Relaxed point defects in Cd2MgTeSe2 (Cmc21)

Each is one defect in a periodic cell, named by the atoms that it adds and removes. Nearby atoms may have rearranged, and its site needn't be the most stable one. Unless it was free, the lattice is the bulk crystal's, which may come from another functional.

Cd in place of one Se atom (Cd17Mg8Se15Te8, charge +3, atomic moments summing to 0.5 μB), relaxed in r2SCAN+rVV10:
48
Lattice="0 -7.5925 7.1634 0 -7.5925 -7.1634 13.1123 0 0" pbc="T T T"
Te 13.03 -10.126 -4.6
Te 6.503 -6.432 -4.633
Se 8.727 -10.151 -4.539
Se 4.43 -10.139 -4.512
Se 10.828 -6.403 -4.54
Mg 6.6 -9.051 -3.728
Mg 12.595 -4.928 -3.651
Cd 8.737 -5.045 -3.623
Cd 2.247 -9.268 -3.494
Cd 10.752 -8.839 -3.522
Cd 4.628 -4.816 -3.538
Cd 2.234 -6.346 -2.516
Se 8.727 -12.687 -0.96
Te 6.631 -8.833 -0.998
Se 8.749 -5.042 -0.977
Te 6.596 -1.272 -1.05
Se 10.952 -1.304 -0.971
Se 4.438 -12.571 -0.869
Te 13.016 -12.564 -0.899
Se 10.926 -8.886 -0.911
Se 2.217 -8.721 -0.858
Te 0.062 -5.111 -0.92
Se 4.315 -5.107 -0.868
Se 2.221 -1.299 -0.796
Cd 2.255 -13.907 -0.643
Mg 6.577 -13.816 -0.241
Mg 0 -9.898 -0.183
Mg 6.612 -6.196 -0.23
Mg 13.111 -2.34 -0.202
Cd 10.773 -14.045 -0.032
Cd 8.843 -10.249 0.016
Cd 4.395 -10.088 0.011
Cd 10.72 -6.455 0.014
Cd 8.848 -2.585 -0.008
Cd 4.399 -2.547 0.009
Cd 2.333 -6.339 0.514
Te 6.573 -6.354 2.519
Se 8.744 -10.161 2.646
Te 0.04 -10.062 2.577
Se 10.927 -6.318 2.63
Se 4.364 -10.043 2.658
Se 2.17 -6.281 3.045
Mg 6.607 -8.983 3.352
Mg 13.001 -5.165 3.491
Cd 10.802 -8.783 3.552
Cd 4.461 -4.994 3.644
Cd 8.815 -5.018 3.562
Cd 2.269 -8.87 3.732

Cd in place of one Se atom (Cd17Mg8Se15Te8, charge -1, atomic moments summing to 0.5 μB), relaxed in r2SCAN+rVV10:
48
Lattice="0 -7.5925 7.1634 0 -7.5925 -7.1634 13.1123 0 0" pbc="T T T"
Cd 3.137 -6.296 -4.697
Te 13.07 -10.184 -4.616
Se 8.699 -10.097 -4.483
Te 6.249 -6.228 -4.484
Se 4.283 -10.044 -4.386
Se 11.076 -6.272 -4.434
Mg 6.507 -8.915 -3.822
Mg 0.399 -5.312 -3.72
Cd 10.846 -8.781 -3.608
Cd 2.076 -8.608 -3.568
Cd 8.76 -5.105 -3.633
Cd 3.039 -4.243 -2.899
Se 2.182 -1.517 -1.134
Te 0.08 -12.719 -0.978
Se 4.437 -12.651 -1.036
Te 6.573 -8.863 -1.034
Te 13.081 -5.156 -0.962
Se 8.763 -5.082 -0.954
Te 6.545 -1.227 -0.968
Se 2.153 -8.876 -0.865
Se 10.932 -8.919 -0.934
Se 10.93 -1.29 -0.89
Se 8.758 -12.705 -0.836
Se 4.424 -5.033 -0.695
Mg 13.109 -10.047 -0.19
Mg 6.604 -6.216 -0.221
Mg 13.101 -2.474 -0.233
Cd 2.387 -14.213 -0.115
Mg 6.529 -13.763 -0.087
Cd 4.29 -10.208 -0.024
Cd 8.807 -10.191 0.023
Cd 10.813 -6.45 0.048
Cd 8.797 -2.603 0.016
Cd 10.916 -13.983 0.073
Cd 2.293 -6.396 0.084
Cd 4.306 -2.53 0.162
Te 13.046 -10.225 2.569
Se 4.452 -10.05 2.609
Te 6.666 -6.342 2.556
Se 8.713 -10.168 2.683
Se 10.92 -6.366 2.709
Se 2.185 -6.261 2.723
Cd 2.247 -8.799 3.339
Mg 6.57 -8.969 3.417
Mg 13.087 -5.221 3.426
Cd 4.403 -4.981 3.496
Cd 10.825 -8.865 3.615
Cd 8.847 -4.981 3.669

Cd in place of one Te atom (Cd17Mg8Se16Te7, charge +4), relaxed in r2SCAN+rVV10:
48
Lattice="0 -7.5925 7.1634 0 -7.5925 -7.1634 13.1123 0 0" pbc="T T T"
Te 6.562 -6.31 -4.555
Se 4.55 -10.278 -4.484
Se 8.556 -10.273 -4.485
Te 13.108 -10.169 -4.473
Se 2.087 -6.398 -4.298
Se 11.036 -6.391 -4.293
Cd 2.533 -9.011 -3.679
Cd 10.572 -9.002 -3.683
Mg 6.551 -8.925 -3.706
Cd 4.304 -4.983 -3.582
Cd 8.817 -4.979 -3.577
Cd 13.111 -7.608 -2.703
Se 2.027 -8.693 -0.985
Te 6.556 -8.705 -0.966
Se 11.075 -8.692 -0.985
Te 6.549 -1.14 -1.047
Se 4.356 -4.962 -0.933
Se 8.759 -4.958 -0.929
Se 4.361 -12.574 -0.822
Se 8.754 -12.57 -0.816
Se 2.239 -1.255 -0.818
Se 10.867 -1.247 -0.814
Te 0.007 -12.577 -0.737
Mg 6.557 -6.032 -0.186
Mg 6.557 -13.704 -0.142
Cd 4.356 -10.099 0.022
Cd 8.763 -10.09 0.022
Mg 13.109 -1.89 0.019
Cd 2.379 -13.99 0.103
Cd 10.743 -13.979 0.101
Mg 13.107 -9.859 0.095
Cd 4.415 -2.511 0.056
Cd 8.689 -2.504 0.055
Cd 2.773 -6.541 0.306
Cd 10.339 -6.538 0.313
Mg 0.008 -12.662 2.19
Te 6.562 -6.407 2.559
Se 4.327 -10.113 2.652
Se 8.774 -10.11 2.653
Te 13.107 -10.045 2.844
Se 2.172 -6.283 2.797
Se 10.943 -6.283 2.802
Mg 6.549 -9.053 3.367
Mg 0.001 -5.24 3.582
Cd 2.344 -8.767 3.697
Cd 10.755 -8.767 3.701
Cd 4.385 -5.126 3.717
Cd 8.734 -5.118 3.723

Cd in place of one Te atom (Cd17Mg8Se16Te7, charge -2), relaxed in r2SCAN+rVV10:
48
Lattice="0 -7.5925 7.1634 0 -7.5925 -7.1634 13.1123 0 0" pbc="T T T"
Se 2.315 -6.451 -4.693
Se 10.8 -6.442 -4.675
Te 6.555 -6.402 -4.591
Se 4.357 -10.158 -4.501
Se 8.74 -10.152 -4.477
Te 13.086 -10.213 -4.364
Mg 0.005 -5.368 -4.415
Mg 6.543 -9.065 -3.753
Cd 4.283 -5.059 -3.572
Cd 8.817 -5.056 -3.563
Cd 2.258 -8.817 -3.455
Cd 10.828 -8.795 -3.422
Cd 0.064 -5.624 -1.714
Te 6.548 -8.936 -0.974
Te 6.562 -1.182 -0.991
Se 4.352 -12.594 -0.892
Se 8.767 -12.626 -0.884
Se 4.475 -5.101 -0.947
Se 8.676 -5.1 -0.933
Te 13.111 -12.666 -0.765
Se 10.958 -8.561 -0.795
Se 2.112 -8.535 -0.834
Se 2.013 -1.563 -0.836
Se 11.101 -1.587 -0.826
Mg 13.105 -9.841 -0.257
Cd 2.351 -14.207 -0.179
Cd 10.781 -14.226 -0.162
Mg 6.551 -13.695 -0.182
Mg 6.573 -6.257 -0.211
Cd 8.971 -10.086 0.003
Cd 4.102 -10.045 -0.01
Cd 4.312 -2.627 -0.037
Cd 8.802 -2.634 -0.005
Mg 0.001 -3.207 0.056
Cd 11.17 -5.535 0.241
Cd 1.995 -5.372 0.302
Te 13.109 -10.181 2.531
Te 6.554 -6.369 2.58
Se 4.376 -10.156 2.659
Se 8.727 -10.153 2.675
Se 2.162 -6.431 2.866
Se 10.941 -6.433 2.865
Mg 6.549 -9.026 3.396
Mg 13.106 -5.294 3.614
Cd 8.832 -5.05 3.621
Cd 4.275 -5.049 3.613
Cd 2.241 -8.947 3.699
Cd 10.869 -8.944 3.708

Cd in place of one Te atom (Cd17Mg8Se16Te7, charge -4), relaxed in r2SCAN+rVV10:
48
Lattice="0 -7.5925 7.1634 0 -7.5925 -7.1634 13.1123 0 0" pbc="T T T"
Se 10.873 -6.265 -4.78
Se 2.191 -6.339 -4.664
Te 12.931 -10.139 -4.573
Se 4.329 -10.149 -4.502
Se 8.806 -10.046 -4.476
Te 6.544 -6.423 -4.514
Mg 13.056 -5.042 -4.152
Mg 6.574 -9.133 -3.788
Cd 2.108 -8.835 -3.6
Cd 4.23 -5.126 -3.493
Cd 8.891 -5.103 -3.516
Cd 12.26 -7.622 -2.723
Cd 0.165 -5.293 -1.519
Se 8.629 -12.733 -0.985
Te 6.501 -8.975 -0.997
Te 6.47 -1.335 -0.983
Se 4.441 -12.794 -0.917
Te 0.011 -12.565 -0.941
Se 2.277 -8.923 -0.936
Se 4.38 -5.211 -0.87
Se 8.743 -5.174 -0.889
Se 10.889 -1.427 -0.921
Se 1.987 -1.492 -0.793
Se 10.771 -8.695 -0.689
Mg 13.043 -9.755 -0.351
Mg 6.573 -6.277 -0.275
Cd 10.817 -14.062 -0.236
Mg 12.902 -2.97 -0.232
Cd 2.254 -14.119 -0.132
Mg 6.567 -13.895 -0.108
Cd 4.231 -10.321 0.025
Cd 8.843 -10.267 -0.01
Cd 4.195 -2.742 -0.013
Cd 8.746 -2.718 0.076
Cd 1.875 -6.291 0.227
Cd 11.305 -5.955 0.236
Te 0.005 -9.948 2.406
Te 6.548 -6.424 2.529
Se 4.351 -10.219 2.709
Se 8.649 -10.208 2.691
Se 10.887 -6.351 2.926
Se 2.204 -6.421 2.954
Mg 6.511 -9.059 3.415
Mg -0.001 -5.173 3.437
Cd 8.749 -4.912 3.508
Cd 10.79 -8.903 3.603
Cd 4.336 -5.036 3.589
Cd 2.236 -8.954 3.758

Cd in place of one Te atom (Cd17Mg8Se16Te7, charge +3, atomic moments summing to 0.5 μB), relaxed in r2SCAN+rVV10:
48
Lattice="0 -7.5925 7.1634 0 -7.5925 -7.1634 13.1123 0 0" pbc="T T T"
Te -0.001 -10.189 -4.482
Se 4.453 -10.183 -4.456
Se 8.655 -10.185 -4.456
Te 6.559 -6.323 -4.541
Se 2.132 -6.38 -4.39
Se 10.988 -6.378 -4.387
Mg 6.554 -8.955 -3.706
Cd 2.372 -8.932 -3.612
Cd 10.737 -8.932 -3.616
Cd 4.29 -4.991 -3.593
Cd 8.829 -4.989 -3.593
Cd 13.11 -6.886 -2.135
Te 6.557 -8.743 -0.958
Te 6.552 -1.196 -1.024
Se 4.395 -12.603 -0.87
Se 8.72 -12.607 -0.867
Se 2.11 -8.819 -0.922
Se 10.999 -8.817 -0.925
Se 4.324 -4.992 -0.932
Se 8.786 -4.989 -0.933
Se 2.22 -1.292 -0.856
Se 10.887 -1.291 -0.853
Te 0.003 -12.629 -0.764
Mg 6.556 -6.06 -0.225
Mg 6.556 -13.755 -0.138
Cd 2.417 -14.017 0.049
Cd 10.704 -14.014 0.05
Cd 4.34 -10.131 0.028
Cd 8.771 -10.134 0.028
Mg 13.109 -9.923 0.032
Mg 13.11 -1.957 0.034
Cd 4.378 -2.537 0.08
Cd 8.727 -2.534 0.08
Cd 2.692 -6.57 0.271
Cd 10.413 -6.571 0.273
Mg 0.004 -12.711 2.185
Te 6.558 -6.384 2.538
Se 4.354 -10.113 2.666
Se 8.754 -10.111 2.666
Te 13.11 -10.072 2.795
Se 2.166 -6.288 2.78
Se 10.946 -6.291 2.781
Mg 6.553 -9.024 3.378
Mg -0.001 -5.22 3.55
Cd 2.336 -8.785 3.663
Cd 10.771 -8.787 3.666
Cd 4.375 -5.062 3.657
Cd 8.741 -5.063 3.66

Cd in place of one Te atom (Cd17Mg8Se16Te7, charge -1, atomic moments summing to 0.4 μB), relaxed in r2SCAN+rVV10:
48
Lattice="0 -7.5925 7.1634 0 -7.5925 -7.1634 13.1123 0 0" pbc="T T T"
Se 2.218 -6.43 -4.557
Te 6.519 -6.401 -4.559
Se 10.835 -6.441 -4.581
Se 4.335 -10.157 -4.523
Se 8.7 -10.182 -4.467
Te 13.046 -10.205 -4.476
Mg 13.082 -5.301 -4.172
Mg 6.511 -9.065 -3.749
Cd 4.246 -5.042 -3.552
Cd 2.224 -8.883 -3.452
Cd 10.797 -8.852 -3.469
Cd 8.794 -5.095 -3.518
Cd 13.041 -5.428 -1.391
Te 6.545 -8.917 -0.975
Se 2.288 -1.26 -0.956
Te 6.685 -1.224 -0.999
Se 8.76 -12.779 -0.899
Te 13.089 -12.692 -0.871
Se 4.404 -12.538 -0.888
Se 2.049 -8.534 -0.857
Se 4.448 -5.095 -0.924
Se 8.746 -5.144 -0.871
Se 11.154 -1.579 -0.874
Se 10.854 -8.968 -0.837
Mg 6.531 -13.76 -0.157
Mg 0.033 -9.938 -0.237
Mg 6.569 -6.248 -0.185
Cd 10.836 -14.236 -0.067
Cd 4.084 -9.984 -0.056
Mg 0.317 -2.651 -0.075
Cd 4.424 -2.588 -0.057
Cd 2.36 -13.978 -0.043
Cd 10.967 -6.412 0.049
Cd 8.892 -2.667 0.043
Cd 8.78 -10.303 0.059
Cd 2.022 -4.961 0.359
Te 0.025 -10.159 2.554
Se 4.388 -10.169 2.613
Te 6.519 -6.391 2.59
Se 8.728 -10.196 2.717
Se 2.153 -6.338 2.713
Se 10.92 -6.417 2.763
Mg 6.547 -9.049 3.391
Cd 2.306 -8.841 3.549
Mg 13.094 -5.282 3.521
Cd 10.866 -8.911 3.646
Cd 8.794 -5.085 3.608
Cd 4.259 -5.044 3.627

Cd in place of one Te atom (Cd17Mg8Se16Te7, charge -3, atomic moments summing to 0.4 μB), relaxed in r2SCAN+rVV10:
48
Lattice="0 -7.5925 7.1634 0 -7.5925 -7.1634 13.1123 0 0" pbc="T T T"
Se 10.782 -6.342 -4.796
Se 2.233 -6.396 -4.641
Te 6.529 -6.417 -4.559
Se 4.355 -10.16 -4.497
Te 12.941 -10.099 -4.489
Se 8.842 -10.039 -4.456
Mg 13.042 -5.285 -4.191
Mg 6.6 -9.119 -3.809
Cd 2.175 -8.869 -3.558
Cd 4.256 -5.069 -3.563
Cd 8.84 -5.083 -3.551
Cd 12.095 -7.702 -2.743
Cd 0.035 -5.431 -1.453
Se 8.66 -12.723 -0.982
Te 6.51 -8.979 -1.015
Te 6.522 -1.267 -0.992
Se 4.368 -12.728 -0.933
Te 0.016 -12.637 -0.919
Se 2.173 -8.798 -0.885
Se 4.537 -5.095 -0.939
Se 8.705 -5.124 -0.916
Se 10.965 -1.505 -0.907
Se 2.014 -1.514 -0.835
Se 10.848 -8.716 -0.588
Cd 10.799 -14.139 -0.254
Mg 6.533 -13.815 -0.152
Mg 13.061 -9.886 -0.189
Mg 6.614 -6.316 -0.232
Cd 2.273 -14.163 -0.112
Mg 12.994 -3.019 -0.116
Cd 8.846 -10.264 -0.014
Cd 4.174 -10.223 -0.014
Cd 2.152 -6.03 0.023
Cd 4.262 -2.644 -0.004
Cd 8.767 -2.674 0.099
Cd 11.115 -5.9 0.26
Te 0.008 -10.142 2.568
Te 6.525 -6.409 2.551
Se 4.339 -10.165 2.669
Se 8.655 -10.187 2.676
Se 2.133 -6.388 2.769
Se 10.872 -6.373 2.932
Mg 6.512 -9.047 3.409
Mg 13.076 -5.167 3.456
Cd 8.736 -4.906 3.516
Cd 10.799 -8.926 3.621
Cd 4.261 -5.063 3.569
Cd 2.235 -8.875 3.699

One interstitial Cd atom (Cd33Mg16Se32Te16, charge +2), relaxed in r2SCAN+rVV10:
97
Lattice="13.1123 7.5925 0 -13.1123 7.5925 0 0 7.5925 14.3269" pbc="T T T"
Cd -4.269 5.032 0.043
Cd 4.338 5.026 0.003
Cd 2.305 8.822 0.019
Cd -4.288 12.625 0.033
Cd 4.313 12.612 0.013
Cd -10.837 8.842 0.07
Cd -2.238 8.81 0.07
Cd 10.872 8.848 0.06
Te 0.027 5.051 2.625
Te -6.56 8.848 2.596
Te 6.579 8.834 2.612
Te 0.043 12.617 2.592
Se -4.36 5.057 2.709
Se 4.422 5.052 2.655
Se -2.163 8.837 2.719
Se 10.945 8.847 2.721
Se -10.952 8.87 2.725
Se 2.2 8.872 2.667
Se -4.375 12.632 2.676
Se 4.378 12.651 2.66
Mg -6.559 6.183 3.33
Mg -0.014 2.404 3.418
Mg 6.578 6.175 3.408
Mg 0.022 9.965 3.404
Cd 2.328 6.388 3.539
Cd -2.242 13.924 3.533
Cd -2.246 6.356 3.621
Cd -8.82 10.177 3.601
Cd -4.288 10.153 3.6
Cd 4.308 10.175 3.59
Cd 8.832 10.165 3.609
Cd 2.288 13.969 3.606
Te 6.402 14.029 6.106
Se 2.318 6.402 6.203
Te 0.02 10.105 6.177
Se 4.433 10.165 6.247
Se -2.165 13.744 6.199
Te -6.499 13.971 6.178
Se -2.161 6.27 6.326
Se -4.37 10.084 6.257
Se -8.768 10.158 6.261
Se 8.809 10.17 6.32
Se 2.153 13.964 6.261
Te -0.064 17.78 6.256
Mg 0.176 5.347 6.897
Mg 6.587 9.03 6.995
Mg -6.582 9.067 6.991
Mg 0.046 12.75 6.993
Cd 8.599 12.768 7.045
Cd -2.295 16.13 7.083
Cd -2.252 8.809 7.2
Cd 2.33 8.867 7.172
Cd -4.32 12.547 7.209
Cd -8.748 12.633 7.184
Cd 4.224 12.614 7.208
Cd 2.266 16.426 7.224
Cd 10.982 11.33 8.336
Te 6.613 16.417 9.747
Te 0.041 20.239 9.74
Se -2.154 8.889 9.849
Se 2.181 8.878 9.825
Se -8.698 12.611 9.839
Se 4.429 12.642 9.843
Se 8.874 12.581 9.791
Te 0.052 12.658 9.761
Te -6.582 16.4 9.753
Se -2.157 16.498 9.797
Se -4.352 12.662 9.852
Se 2.224 16.432 9.864
Mg 6.615 13.756 10.529
Mg 0.017 10.004 10.6
Mg -6.535 13.751 10.596
Mg 0.086 17.534 10.644
Cd -4.272 10.181 10.805
Cd 4.296 10.172 10.793
Cd -2.226 13.895 10.8
Cd 2.328 13.952 10.806
Cd -10.636 14.07 10.828
Cd 4.348 17.718 10.794
Cd 10.906 14.06 10.853
Cd -4.378 17.663 10.87
Te 6.595 13.945 13.291
Se -4.353 10.142 13.449
Se 4.386 10.125 13.432
Te 0.02 10.162 13.362
Se -10.918 13.946 13.433
Te -6.531 13.948 13.353
Se -2.152 13.938 13.435
Se 2.208 13.926 13.444
Te 0.017 17.74 13.374
Se 4.419 17.719 13.433
Se 10.957 13.941 13.471
Se -4.359 17.713 13.479
Mg 0.029 12.816 14.173
Mg -6.557 16.601 14.166
Mg 6.592 16.594 14.16
Mg 0.027 20.402 14.159

One interstitial Mg atom (Cd32Mg17Se32Te16, charge +2), relaxed in r2SCAN+rVV10:
97
Lattice="13.1123 7.5925 0 -13.1123 7.5925 0 0 7.5925 14.3269" pbc="T T T"
Cd 10.854 8.856 0.045
Cd -4.293 5.009 0.071
Cd 4.252 5.048 0.056
Cd 8.701 5.12 0.134
Cd -2.232 8.743 0.104
Cd -10.794 8.844 0.067
Cd 2.366 8.771 0.051
Cd 4.334 12.673 0.05
Te -6.54 8.842 2.544
Te -0.001 5.033 2.623
Te 6.554 8.847 2.621
Te -0.007 12.649 2.616
Se -4.374 5.054 2.716
Se 4.36 5.078 2.694
Se -2.18 8.849 2.723
Se 10.934 8.846 2.687
Se -10.931 8.866 2.705
Se 2.156 8.854 2.668
Se -4.373 12.668 2.737
Se 4.404 12.67 2.69
Mg 0 2.38 3.436
Mg -6.538 6.196 3.437
Mg 6.535 6.188 3.423
Mg 0 9.991 3.415
Cd -2.26 6.351 3.65
Cd 2.247 6.373 3.645
Cd -8.798 10.175 3.583
Cd -4.314 10.16 3.619
Cd 4.271 10.182 3.583
Cd 8.824 10.164 3.641
Cd 2.282 13.966 3.597
Cd -2.25 13.982 3.669
Se -8.707 10.143 6.239
Se 4.352 10.147 6.234
Te 0.028 10.181 6.175
Te -6.574 13.938 6.183
Te 6.585 13.944 6.22
Te 0.004 17.745 6.219
Se -2.177 6.345 6.317
Se 2.148 6.334 6.305
Se 8.734 10.137 6.312
Se -4.399 10.16 6.264
Se 2.187 13.922 6.251
Se -2.177 13.967 6.32
Mg 6.524 9.013 6.898
Mg -0.017 5.207 7.03
Mg -6.554 9.018 7.005
Mg 0.009 12.832 6.997
Cd -2.259 8.869 7.106
Cd 2.309 16.406 7.125
Cd 2.272 8.825 7.195
Cd -8.838 12.613 7.186
Cd -4.3 12.639 7.195
Cd 4.295 12.619 7.181
Cd 8.839 12.613 7.238
Cd -2.26 16.445 7.242
Te -6.807 16.319 9.668
Se -2.196 9.08 9.774
Se -8.788 12.614 9.848
Se 4.434 12.633 9.841
Te 0.007 12.71 9.775
Se 2.285 16.395 9.793
Te 6.593 16.399 9.778
Se 2.121 8.827 9.852
Se -4.38 12.724 9.852
Te -0.083 20.197 9.861
Se 8.851 12.574 9.974
Se -2.201 16.564 9.953
Mg 0.151 17.462 10.491
Mg 0.022 10.058 10.581
Mg -6.607 13.705 10.585
Mg 6.607 13.741 10.595
Cd 10.856 14.288 10.647
Cd -4.611 17.547 10.604
Cd 4.178 10.19 10.809
Cd -4.355 10.26 10.805
Cd 2.328 13.935 10.769
Cd -10.859 13.951 10.808
Cd -2.263 14.006 10.8
Cd 4.338 17.736 10.784
Mg -2.284 19.073 11.928
Se 10.927 13.824 13.336
Te -6.513 13.976 13.334
Se -4.248 17.813 13.328
Te -0.031 17.769 13.297
Se -4.384 10.119 13.447
Te 0.023 10.116 13.352
Se 4.415 10.163 13.438
Se -2.18 13.906 13.446
Se 2.141 13.93 13.417
Se -10.902 13.958 13.448
Te 6.502 13.985 13.351
Se 4.37 17.774 13.436
Mg -6.503 16.64 14.109
Mg -0.012 12.777 14.186
Mg 6.532 16.635 14.192
Mg 0.071 20.444 14.211

One Cd vacancy (Cd31Mg16Se32Te16, charge -2), relaxed in r2SCAN+rVV10:
95
Lattice="13.1123 7.5925 0 -13.1123 7.5925 0 0 7.5925 14.3269" pbc="T T T"
Cd -4.315 5.02 0.004
Cd -2.27 8.804 0.012
Cd 2.259 8.788 0.002
Cd -4.279 12.62 0.008
Se -10.935 8.828 2.457
Te -0.002 5.007 2.581
Te -6.595 8.845 2.597
Te 6.557 8.825 2.602
Te 0.021 12.621 2.58
Se 4.377 5.025 2.67
Se -4.394 5.053 2.679
Se -2.185 8.843 2.681
Se 2.174 8.841 2.672
Se 10.954 8.859 2.659
Se -4.377 12.648 2.682
Se 4.355 12.646 2.657
Mg 0.1 2.305 3.354
Mg -6.586 6.181 3.373
Mg 6.537 6.153 3.389
Mg -0.004 9.976 3.388
Cd -2.256 6.345 3.594
Cd 2.265 6.339 3.576
Cd -8.976 10.092 3.565
Cd -4.319 10.15 3.595
Cd 4.284 10.179 3.586
Cd 8.849 10.151 3.586
Cd -2.239 13.968 3.567
Cd 2.267 14.08 3.559
Se 2.174 6.332 6.247
Te 0 10.138 6.166
Se 4.374 10.118 6.249
Te -6.564 13.935 6.172
Se -2.178 13.92 6.249
Te 6.55 13.933 6.168
Te 0.004 17.733 6.158
Se -2.182 6.332 6.268
Se -8.74 10.124 6.253
Se -4.377 10.118 6.271
Se 8.731 10.123 6.259
Se 2.176 13.912 6.251
Mg 0.002 5.203 6.991
Mg -6.568 9.003 6.984
Mg 6.551 9.003 6.993
Mg 0.003 12.797 6.99
Cd -2.253 8.818 7.223
Cd 2.261 8.812 7.223
Cd -8.835 12.601 7.2
Cd -4.294 12.611 7.191
Cd 4.279 12.603 7.197
Cd 8.817 12.609 7.201
Cd -2.256 16.408 7.19
Cd 2.263 16.396 7.184
Se 2.181 8.852 9.847
Te 0 12.606 9.762
Se 4.382 12.627 9.849
Te -6.577 16.432 9.759
Te 6.554 16.425 9.762
Te 0.016 20.229 9.758
Se -2.151 8.862 9.875
Se -4.39 12.647 9.85
Se -8.751 12.658 9.853
Se 8.738 12.651 9.86
Se -2.182 16.441 9.853
Se 2.176 16.433 9.85
Mg -6.571 13.776 10.599
Mg 6.547 13.762 10.591
Mg 0.001 17.572 10.574
Mg 0.028 9.965 10.739
Cd -4.284 10.157 10.791
Cd -2.256 13.945 10.781
Cd 2.266 13.939 10.793
Cd 10.869 13.96 10.806
Cd -4.313 17.745 10.791
Cd 4.285 17.765 10.785
Cd 4.28 10.156 10.923
Cd -10.852 13.976 10.913
Te -0.003 17.751 13.344
Se -4.367 10.109 13.441
Te -6.592 13.941 13.361
Se -2.164 13.901 13.435
Se 2.174 13.894 13.442
Te 6.535 13.936 13.358
Se -4.405 17.705 13.444
Se 4.375 17.727 13.438
Te 0.265 10.013 13.455
Se 4.212 9.992 13.509
Se 10.952 13.933 13.45
Se -10.951 14.145 13.496
Mg 0.001 12.653 14.09
Mg -6.665 16.645 14.125
Mg 6.554 16.597 14.148
Mg 0.098 20.459 14.108
Cd -2.112 8.911 14.277
Cd 4.285 12.456 14.308
Cd 4.131 20.269 14.292
